Relaxed structures: amorphous Zn42Ge30Si20In8 oxide

A learned potential made each cell by melting and quenching, and DFT then relaxed it at 0 K.

A cell of the glass, with its volume free (Ge12In4O63Si8Zn17), relaxed in r2SCAN+rVV10:
104
Lattice="11.0229 0 0 0 11.0229 0 0 0 11.0229" pbc="T T T"
O 9.067 10.033 0.066
O 0.089 0.977 0.222
Ge 1.967 5.93 0.357
O 8.456 1.913 0.52
Zn 8.715 3.95 0.627
O 2.61 4.28 0.56
O 4.941 0.445 0.671
Zn 4.601 4.73 0.807
O 0.325 6.104 0.795
O 5.641 3.029 0.934
Si 9.957 1.647 1.132
O 3.434 6.552 1.124
O 10.576 3.179 1.244
In 7.027 6.944 1.455
Si 4.908 1.765 1.645
O 5.223 8.372 1.601
O 8.487 5.383 1.825
O 2.45 8.83 1.771
Ge 9.255 9.91 1.832
O 3.372 2.25 2.044
Si 3.729 7.849 2.049
O 10.938 9.417 1.975
O 7.486 10.555 2.028
Zn 5.606 10.13 2.433
O 9.681 0.669 2.456
In 10.35 5.85 2.573
O 8.597 8.325 2.574
Si 1.153 8.805 2.799
O 5.667 1.17 2.947
O 4.56 4.806 2.884
Ge 3.291 3.646 3.183
Zn 7.826 1.07 3.335
O 1.631 4.262 3.298
O 0.763 7.311 3.361
O 6.858 6.842 3.599
O 3.665 7.517 3.637
Si 8.226 7.6 4.04
O 1.651 9.754 4.03
O 7.473 2.794 4.129
Zn 5.063 6.286 4.101
O 10.051 3.996 4.191
O 5.395 9.298 4.242
O 9.466 6.681 4.448
O 3.801 2.939 4.707
Zn 3.469 9.403 4.733
Zn 5.575 1.769 4.815
Ge 0.731 3.863 4.8
O 3.941 0.367 5.079
O 1.169 2.202 5.142
O 7.165 0.355 5.166
Ge 8.577 3.595 5.17
Zn 0.305 6.913 5.281
O 7.949 8.701 5.264
Ge 6.501 9.816 5.426
Zn 0.73 10.489 5.502
Ge 2.825 1.595 5.648
O 10.063 0.241 5.799
O 7.625 4.936 5.856
O 0.87 5.16 5.921
O 5.444 6.521 6.106
O 0.176 8.62 6.231
O 3.219 8.479 6.512
O 9.209 2.7 6.555
Zn 9.135 9.677 6.573
O 1.942 0.386 6.756
O 5.631 2.083 6.768
Si 6.586 5.556 6.903
Si 9.68 1.212 7.078
O 3.021 2.77 7.069
Ge 4.057 7.109 7.181
O 6.158 9.73 7.167
O 3.07 5.684 7.376
Zn 6.762 0.858 7.637
Ge 4.616 3.134 7.732
O 5.616 4.58 7.737
O 8.52 0.283 7.753
Zn 2.713 9.975 7.775
O 0.219 6.536 8.041
Ge 0.106 8.272 7.977
Zn 1.483 2.184 8.104
O 7.331 6.395 8.085
O 10.796 1.343 8.241
O 9.446 8.663 8.19
Ge 1.611 5.518 8.416
O 4.944 7.738 8.56
Si 5.494 9.279 8.644
O 1.128 9.393 8.858
O 4.249 10.286 8.868
O 1.154 3.946 9.013
O 4.431 2.974 9.444
O 6.354 1.212 9.481
Zn 0.535 0.036 9.653
O 2.212 1.264 9.757
Ge 7.259 5.871 9.777
O 2.261 6.482 9.755
Zn 8.492 8.715 9.779
O 6.637 9.421 9.767
Zn 4.166 0.95 9.895
O 7.853 4.22 9.889
Zn 6.35 3.023 10.111
O 8.192 7.067 10.668
O 5.904 5.878 10.945
In 7.218 0.163 10.974
In 1.381 2.755 10.99

A cell of the glass, with its volume free (Ge12In2O60Si8Zn17), relaxed in r2SCAN+rVV10:
99
Lattice="10.7024 0 0 0 10.7024 0 0 0 10.7024" pbc="T T T"
Si 4.541 10.494 0.081
O 4.601 3.121 0.293
O 7.101 2.28 0.368
Ge 3.244 4.182 0.431
O 8.272 10.002 0.395
O 0.314 9.939 0.495
Ge 10.366 8.22 0.642
O 3.186 9.699 0.56
O 8.714 5.054 0.761
O 1.318 7.598 0.81
O 1.481 3.818 0.933
O 9.946 1.836 1.024
O 5.179 0.694 1.25
Zn 8.185 0.915 1.442
O 2.036 1.264 1.402
O 3.539 5.52 1.494
Zn 7.638 8.515 1.531
Ge 1.792 10.251 1.451
Ge 5.745 2.683 1.623
Ge 0.744 2.398 1.702
O 6.873 6.775 1.772
O 6.35 4.35 1.991
Si 7.684 5.299 1.966
O 9.516 7.908 2.128
Zn 5.09 6.318 2.298
Zn 2.222 6.752 2.313
O 6.954 1.763 2.832
O 4.427 2.759 2.932
O 3.807 7.735 3.02
O 7.229 9.756 2.97
Zn 5.637 0.211 3.058
O 1.046 5.538 3.24
O 1.698 9.868 3.17
O 0.72 2.806 3.395
O 8.4 5.205 3.417
In 9.808 6.576 3.79
O 9.922 10.28 3.752
Si 1.242 4.183 4.1
O 5.04 5.479 4.202
O 4.431 10.195 4.217
Ge 4.453 3.768 4.341
Si 4.121 8.642 4.32
Si 0.556 9.498 4.28
Ge 8.341 9.698 4.293
O 0.618 7.87 4.362
Zn 7.278 2.089 4.695
O 2.735 3.984 4.745
O 8.57 8.093 4.891
O 5.571 8.051 5.029
O 0.038 4.471 5.198
O 5.69 3.086 5.424
O 7.715 0.204 5.483
O 3.05 8.45 5.526
Ge 5.639 6.401 5.632
O 0.632 9.897 5.869
Zn 1.566 7.327 6.001
O 8.409 2.925 6.116
O 7.277 6.029 6.157
Ge 10.081 3.363 6.379
O 0.588 2.09 6.514
Zn 6.182 9.681 6.557
Zn 8.388 7.575 6.795
O 4.883 0.371 6.93
O 4.887 5.429 6.909
O 10.141 6.866 6.928
In 6.704 4.151 6.987
O 1.765 5.73 7.041
Zn 3.502 9.58 7.065
Zn 8.639 0.307 7.308
Si 0.825 9.78 7.491
O 3.374 2.442 7.644
O 4.971 8.445 7.613
O 7.771 9.246 7.586
O 2.069 0.137 7.768
O 10.241 4.326 7.843
Si 0.291 5.814 7.774
Ge 1.722 1.878 7.869
O 1.581 8.419 7.94
Si 4.63 1.465 8.08
Zn 3.417 5.446 8.093
O 5.966 2.411 8.267
O 10.242 10.314 8.27
O 8.571 1.522 8.846
O 7.586 4.317 8.882
Ge 5.248 7.847 9.227
O 0.843 2.161 9.335
O 6.854 7.192 9.283
Ge 7.376 2.655 9.418
O 0.55 5.99 9.361
O 4.277 0.702 9.468
O 2.743 4.358 9.479
O 3.828 6.88 9.531
Zn 7.974 9.034 9.482
Zn 1.963 7.401 9.677
Zn 0.742 4.087 9.795
Zn 8.214 5.998 9.935
Zn 10.136 0.776 9.982
O 9.393 7.729 9.989
O 5.504 9.231 10.356

A cell of the glass, with its volume free (Ge12In4O62Si8Zn16), relaxed in r2SCAN+rVV10:
102
Lattice="10.9062 0 0 0 10.9062 0 0 0 10.9062" pbc="T T T"
Ge 2.153 6.2 0.003
Ge 3.788 3.718 0.084
Si 6.534 2.129 0.27
O 2.829 2.268 0.309
O 6.751 9.373 0.251
O 10.789 1.64 0.443
Zn 0.94 3.233 0.668
O 3.798 5.39 0.748
O 5.426 3.281 0.757
Zn 3.279 0.55 1.096
Zn 10.151 0.025 1.339
Zn 5.524 6.21 1.34
O 9.075 5.903 1.533
O 1.292 6.39 1.532
Si 5.957 9.455 1.663
O 6.951 1.596 1.773
O 5.231 8.007 1.938
O 4.824 10.583 1.884
O 0.138 9.355 1.982
O 8.985 3.399 2.171
In 10.37 7.418 2.199
O 1.599 3.913 2.376
O 6.758 4.961 2.518
O 1.978 0.398 2.633
Si 8.421 4.866 2.612
O 7.117 9.686 2.824
Ge 8.314 1.931 2.907
O 3.874 2.121 3.024
In 5.569 3.152 2.988
O 9.368 0.595 3.098
Ge 1.733 5.479 3.191
Ge 1.362 9.775 3.241
O 2.415 8.445 3.291
Zn 1.853 2.307 3.541
O 3.478 5.995 3.56
Zn 4.183 0.408 3.739
O 0.39 6.434 3.848
O 9.155 7.93 3.912
In 4.294 8.063 3.91
O 7.244 2.475 4.179
O 8.717 5.151 4.167
Ge 7.604 8.67 4.153
O 6.305 7.454 4.331
O 0.008 2.619 4.468
O 5.215 4.361 4.717
Zn 10.452 0.851 4.787
O 0.612 10.074 4.798
O 4.676 9.895 4.86
O 1.97 4.686 4.972
In 6.833 5.603 4.953
Ge 3.668 5.069 5.21
Zn 9.951 6.33 5.184
O 2.414 1.835 5.409
O 7.589 9.518 5.688
O 5.094 1.628 5.769
Zn 6.072 10.758 5.901
Zn 0.871 3.24 6
Zn 6.761 2.63 6.1
O 4.185 6.614 6.051
Si 3.648 2.036 6.39
O 8.17 6.692 6.365
Zn 0.114 9.536 6.526
O 9.978 0.266 6.586
O 3.764 3.767 6.688
O 7.356 4.325 6.651
O 7.399 1.05 6.929
O 10.045 5.042 7.027
Si 8.479 5.323 7.241
Zn 8.215 8.522 7.231
O 10.214 8.118 7.533
Si 8.809 0.688 7.614
Si 4.134 6.91 7.68
O 3.334 1.404 7.812
O 1.322 3.621 7.834
O 3.77 8.459 8.018
O 2.96 5.938 8.225
Ge 2.915 4.152 8.297
O 5.568 6.468 8.304
O 8.501 10.218 8.45
O 9.406 1.877 8.54
Zn 0.078 4.774 8.786
O 8.122 5.684 8.799
O 1.192 9.297 8.941
O 7.368 8.184 9.019
Ge 10.796 8.121 9.212
Zn 4.309 1.076 9.305
O 4.285 3.635 9.278
Si 6.844 6.678 9.286
Ge 2.874 9.034 9.464
O 0.541 6.571 9.752
O 5.951 1.104 10.139
Ge 8.141 9.658 10.119
O 2.011 4.526 10.225
O 3.436 10.46 10.217
Ge 9.453 2.119 10.278
O 10.139 3.88 10.28
O 9.618 8.601 10.461
O 7.834 2.946 10.595
O 3.002 7.699 10.588
Zn 8.503 4.913 10.746
O 6.749 6.095 10.766
O 8.748 0.309 10.858

A cell of the glass, with its volume free (Ge12In2O60Si8Zn17), relaxed in r2SCAN+rVV10:
99
Lattice="10.9516 0 0 0 10.9516 0 0 0 10.9516" pbc="T T T"
O 5.8 7.484 0.094
O 5.674 4.776 0.43
O 5.212 10.114 0.432
In 0.13 6.843 0.707
O 0.247 8.954 0.711
O 8.865 10.339 0.722
Ge 8.159 1.007 0.805
O 9.511 2.041 0.773
O 0.651 4.692 0.817
Zn 4.143 3.03 1.051
Si 5.35 8.643 1.141
Ge 7.302 4.937 1.243
O 3.841 8.254 1.606
Si 10.191 9.889 1.564
O 0.207 0.129 2.026
O 2.999 4.393 2.031
Si 1.42 4.063 2.14
O 7.044 1.077 2.174
O 1.258 2.448 2.159
O 7.633 3.545 2.238
O 9.672 6.286 2.194
O 6.487 8.824 2.272
O 6.986 6.209 2.358
O 1.351 7.172 2.509
O 4.819 2.602 2.765
Zn 8.159 7.78 2.764
O 9.672 9.046 2.847
Ge 2.989 7.553 2.956
Si 0.443 1.349 3.063
Zn 6.371 10.505 3.144
Ge 6.476 2.691 3.263
O 0.726 4.608 3.517
O 4.54 10.854 3.609
O 10.056 1.851 3.717
Zn 4.053 4.555 3.7
Ge 10.275 5.644 3.721
Zn 0.345 8.553 3.826
O 4.005 6.543 3.944
O 2.522 8.891 4.062
O 1.429 0.72 4.227
Zn 7.044 5.59 4.267
O 5.894 4.097 4.439
O 8.978 4.823 4.603
O 7.372 2 4.728
O 7.691 7.371 4.718
Ge 3.663 10.066 4.81
O 10.526 6.978 4.852
Zn 9.291 2.921 4.972
O 7.033 10.206 5.061
Zn 6.352 8.388 5.494
O 3.28 4.234 5.65
O 0.378 9.563 5.569
Si 1.105 0.066 5.688
Ge 6.599 0.762 5.777
O 4.59 8.999 5.946
Zn 4.844 3.201 6.021
O 1.951 6.48 6.043
Zn 3.828 7.08 5.975
O 5.013 1.313 6.131
Zn 8.918 6.805 6.102
O 2.673 10.659 6.203
O 5.62 6.444 6.373
Zn 0.624 7.82 6.44
O 0.736 4.086 6.467
Si 2.126 4.935 6.541
O 0.403 1.081 6.684
O 9.249 3.045 6.942
O 7.457 0.94 7.4
O 6.017 3.963 7.438
Si 6.302 5.584 7.537
O 7.919 5.804 7.505
O 9.941 7.776 7.495
Zn 7.532 2.924 7.609
Ge 10.69 3.562 7.791
Zn 3.702 9.663 7.765
O 3.319 7.763 8.004
O 2.496 5.043 8.147
Zn 0.054 0.639 8.447
O 7.913 9.422 8.668
O 5.294 10.684 8.766
Ge 9.529 8.688 8.944
Ge 7.048 10.917 8.857
O 10.351 4.843 8.955
O 5.843 6.018 9.015
O 0.1 2.401 9.095
Ge 2.643 6.552 9.064
O 10.782 9.899 9.127
Zn 8.755 5.951 9.237
O 2.863 10.305 9.536
O 1.265 7.278 9.865
O 7.363 1.124 10.132
O 9.357 7.498 10.224
Zn 1.428 9.261 10.189
Ge 4.277 0.144 10.265
O 3.611 6.035 10.434
Si 5.214 6.079 10.488
O 4.09 1.796 10.596
In 10.197 3.592 10.709
O 8.409 4.825 10.84

A cell of the glass, with its volume free (Ge12In4O63Si8Zn17), relaxed in r2SCAN+rVV10:
104
Lattice="11.0349 0 0 0 11.0349 0 0 0 11.0349" pbc="T T T"
O 6.198 3.138 0.147
Zn 0.777 8.539 0.189
O 0.54 1.83 0.44
O 7.137 10.004 0.37
Ge 4.765 1.919 0.535
O 1.96 10.159 0.49
O 4.482 5.929 0.929
Zn 8.779 3.855 1.101
O 1.265 4.315 1.054
O 1.872 7.689 1.513
O 5.103 8.906 1.501
O 5.203 0.566 1.573
Zn 5.678 4.481 1.648
O 7.583 5.145 1.642
Si 6.058 10.224 1.57
Si 0.796 2.851 1.686
O 4.141 3.082 1.693
Zn 8.516 6.742 1.72
Zn 3.162 9.16 1.701
In 2.533 5.704 2.153
O 9.752 8.084 2.179
O 9.478 0.313 2.347
O 10.271 3.089 2.29
Zn 5.384 7.303 2.574
O 1.612 2.117 2.815
O 7.866 2.636 3.038
Zn 0.446 7.819 2.971
O 6.753 10.31 3.043
In 8.717 9.574 3.098
Ge 9.432 1.778 3.208
O 3.517 10.312 3.255
O 3.847 6.702 3.407
O 7.226 7.495 3.351
Zn 3.28 2.639 3.484
O 0.759 6.017 3.5
O 5.641 4.344 3.608
Zn 5.185 0.007 4.067
O 0.795 9.339 4.093
Ge 7.181 3.799 4.182
O 2.636 4.434 4.202
Ge 2.358 10 4.502
O 4.615 1.768 4.598
O 8.113 5.239 4.575
Zn 4.343 5.368 4.784
Si 7.316 6.66 4.777
O 9.756 1.683 4.944
Ge 1.307 5.37 5.021
O 9.257 9.811 5.078
O 3.166 8.583 5.295
O 5.812 6.596 5.387
O 2.19 0.341 5.509
O 6.914 2.973 5.713
O 10.838 6.985 5.833
O 5.753 10.106 5.778
Ge 9.358 0.295 5.949
O 0.428 4.114 5.905
Zn 5.14 8.287 5.894
Zn 10.962 8.957 5.873
Ge 5.223 2.595 6.015
O 8.133 7.41 5.963
O 2.327 6.224 6.297
O 4.361 4.062 6.402
Si 2.612 7.83 6.675
O 7.837 0.541 6.773
Ge 9.472 6.737 6.867
Si 6.385 10.923 7.026
O 10.553 10.789 7.121
O 1.454 8.813 7.232
O 5.4 1.261 7.272
In 1.732 0.136 7.45
Si 10.763 4.078 7.368
O 9.494 5.104 7.482
O 4.012 7.813 7.501
O 2.771 2.096 7.824
O 10.06 2.646 7.759
In 2.963 4.224 7.987
O 9.386 7.749 8.294
O 6.389 10.04 8.385
O 0.883 4.4 8.478
O 3.516 10.753 8.551
Ge 4.104 1.406 8.824
O 7.395 3.212 8.784
Zn 4.51 9.193 8.767
O 4.711 3.219 9.012
Zn 10.147 10.691 9.11
Ge 9.019 2.663 9.188
O 0.874 0.409 9.296
O 3.088 5.69 9.452
O 8.827 0.979 9.644
Si 6.133 3.737 9.633
O 6.022 5.352 9.659
Zn 7.128 0.182 9.869
Si 9.706 7.65 9.891
O 5.047 7.882 10.038
O 5.412 0.998 10.052
Ge 4.549 6.199 10.207
Zn 0.41 4.859 10.345
O 10.241 9.163 10.255
O 9.661 3.719 10.435
O 10.937 6.719 10.386
O 3.167 1.643 10.572
Zn 6.796 8.254 10.55
O 8.354 7.279 10.723
Ge 1.665 0.68 10.815

A cell of the glass, with its volume free (Ge12In4O63Si8Zn17), relaxed in r2SCAN+rVV10:
104
Lattice="11.0763 0 0 0 11.0763 0 0 0 11.0763" pbc="T T T"
Si 4.826 3.434 0.031
O 6.023 4.505 0.112
Ge 8.88 10.288 0.32
O 3.767 8.759 0.479
Zn 0.441 0.951 0.662
O 7.146 1.808 0.833
O 8.441 6.401 0.879
O 5.025 0.02 1.039
O 2.262 6.325 1.083
Zn 0.201 8.461 1.064
In 7.756 4.375 1.194
O 6.487 8.609 1.435
O 4.69 2.61 1.469
Si 5.749 1.363 1.582
O 0.264 10.378 1.585
O 1.807 3.834 1.822
O 10.58 2.159 1.863
Zn 8.751 1.559 2.042
Ge 7.503 7.36 2.034
O 8.447 10.687 2.006
Zn 3.811 9.862 2.064
Si 2.567 5.259 2.24
O 4.137 5.14 2.549
O 6.688 5.885 2.644
Ge 0.331 3.372 2.746
O 10.796 7.661 2.68
O 10.443 4.844 2.809
O 8.252 3.274 2.94
O 2.16 9.365 2.953
Si 0.955 10.433 3.066
O 1.678 0.852 3.207
O 6.131 1.107 3.188
In 6.775 10.023 3.318
Si 5.417 5.328 3.501
O 8.042 8.229 3.475
O 1.855 5.752 3.62
Ge 0.17 6.228 3.573
O 4.823 9.641 3.699
O 5.934 3.881 3.998
O 10.958 10.274 4.266
Zn 5.041 2.123 4.431
O 0.715 2.962 4.424
In 9.87 8.596 4.48
Ge 7.678 3.272 4.612
Zn 3.256 9.232 4.641
O 5.092 6.298 4.734
Ge 1.897 1.489 4.847
O 3.35 2.463 5.141
O 10.492 6.67 5.057
O 8.898 1.999 5.21
O 2.018 8.056 5.418
O 7.523 10.342 5.48
O 2.545 10.922 5.555
O 8.047 4.563 5.802
O 6.499 2.526 5.935
O 5.968 8.328 6.118
In 10.491 2.867 6.211
Si 5.364 6.833 6.241
O 8.697 8.048 6.191
O 0.975 1.483 6.415
Si 7.414 8.996 6.423
Zn 7.707 0.995 6.47
Zn 9.205 6.143 6.54
O 10.755 4.821 6.847
O 3.949 6.817 7.024
Ge 2.472 7.776 7.031
Zn 3.383 2.857 7.096
Ge 6.61 4.15 7.099
O 6.426 5.962 7.085
Ge 1.932 11.053 7.242
O 4.935 3.9 7.638
O 2.338 4.325 7.9
O 2.549 9.355 7.889
O 3.07 1.116 7.986
O 1.152 6.993 7.954
O 7.49 9.357 7.999
Ge 0.878 5.237 8.06
O 0.416 10.704 8.187
O 9.997 2.671 8.266
O 7.36 0.865 8.394
O 7.641 3.728 8.453
O 9.158 5.943 8.724
Zn 3.987 5.145 8.822
Si 6.869 10.502 8.944
Ge 9.395 4.169 9.129
Zn 0.922 9.158 9.126
Zn 10.844 1.213 9.175
O 5.277 10.297 9.177
Zn 4.246 0.817 9.398
O 3.654 6.841 9.548
O 0.207 4.685 9.63
Zn 7.275 2.322 9.877
O 5.255 2.264 10.028
Zn 9.071 7.066 10.224
O 1.327 1.696 10.29
Zn 1.656 3.531 10.487
O 7.382 10.188 10.46
O 3.466 4.136 10.596
O 1.235 8.116 10.591
O 9.743 0.546 10.703
O 8.882 3.563 10.702
Ge 2.858 7.431 10.92
O 9.618 8.73 11.003
Zn 5.491 9.43 11.026
